Relaxed structures: Pm-3m BaZrO3(110) on F-43m InAs(110)

1 cell of BaZrO3(110) on 1 of InAs(110), with [001] along [1-10]; the film is strained by +2.6% and +2.6% in the plane and −1.6% along its normal. The learned potential PET-MAD placed the film on the substrate, for up to three pairs of terminations. DFT then relaxed up to 6 Å on each side of the interface, with the rest of the substrate held and the rest of the film rigid, and the same atoms of each slab alone.

The interface (11 As, 7 Ba, 11 In, 21 O and 7 Zr atoms), relaxed in r2SCAN+rVV10:
57
Lattice="4.3047 0 0 0 6.0877 0 0 0 57.6" pbc="T T F"
As 2.158 1.722 7.281
In 0.003 0.433 8.013
In 2.162 3.034 9.592
As 0.009 4.554 9.715
As 2.156 1.553 11.808
In 0.003 0.021 11.867
In 2.152 3.044 13.984
As 0 4.566 13.984
In 0 0 16.137
As 2.152 1.522 16.137
In 2.152 3.044 18.289
As 0 4.566 18.289
In 0 0 20.441
As 2.152 1.522 20.441
In 2.152 3.044 22.594
As 0 4.566 22.594
In 0.011 0.023 24.713
As 2.163 1.538 24.758
As 4.301 4.54 26.824
In 2.141 3.031 26.944
In 0.119 0.13 28.797
As 2.24 1.663 29.17
O 0.769 5.143 30.576
Ba 3.192 3.686 31.703
Zr 1.111 0.497 31.933
O 3.187 0.591 32.1
O 1.002 2.35 33.016
O 1.087 5.278 33.426
Zr 1.053 3.569 34.701
O 3.2 3.585 34.73
Ba 3.227 0.494 34.778
O 1.052 2.059 36.17
O 1.052 5.103 36.17
Zr 1.052 0.537 37.63
O 3.204 0.537 37.63
Ba 3.204 3.581 37.63
O 1.052 2.059 39.09
O 1.052 5.103 39.09
Ba 3.204 0.537 40.55
Zr 1.052 3.581 40.55
O 3.204 3.581 40.55
O 1.052 2.059 42.01
O 1.052 5.103 42.01
Zr 1.052 0.537 43.47
O 3.204 0.537 43.47
Ba 3.204 3.581 43.47
O 1.052 2.059 44.931
O 1.052 5.103 44.931
Ba 3.207 0.53 46.352
Zr 1.053 3.549 46.408
O 3.205 3.584 46.403
O 1.056 5.335 47.616
O 1.051 2.3 48.053
Zr 1.054 0.322 49.249
O 3.206 0.668 49.299
Ba 3.203 3.574 49.378
O 1.052 4.835 50.339

The strained slab of Pm-3m BaZrO3(110) alone (7 Ba, 21 O and 7 Zr atoms), relaxed in r2SCAN+rVV10:
35
Lattice="4.3047 0 0 0 6.0877 0 0 0 33.6" pbc="T T F"
O 1.065 4.858 7.015
Ba 3.217 3.584 7.971
Zr 1.065 0.338 8.108
O 3.218 0.677 8.065
O 1.065 2.313 9.298
O 1.065 5.342 9.736
Zr 1.065 3.559 10.945
O 3.217 3.599 10.949
Ba 3.217 0.533 11
O 1.065 2.069 12.419
O 1.065 5.112 12.419
Zr 1.065 0.547 13.879
O 3.217 0.547 13.879
Ba 3.217 3.591 13.879
O 1.065 2.069 15.339
O 1.065 5.112 15.339
Ba 3.217 0.547 16.799
Zr 1.065 3.591 16.799
O 3.217 3.591 16.799
O 1.065 2.069 18.259
O 1.065 5.112 18.259
Zr 1.065 0.547 19.72
O 3.217 0.547 19.72
Ba 3.217 3.591 19.72
O 1.065 2.069 21.18
O 1.065 5.112 21.18
Ba 3.22 0.54 22.602
Zr 1.066 3.559 22.657
O 3.218 3.594 22.652
O 1.069 5.345 23.865
O 1.064 2.31 24.302
Zr 1.067 0.332 25.499
O 3.219 0.678 25.548
Ba 3.216 3.584 25.627
O 1.065 4.845 26.588
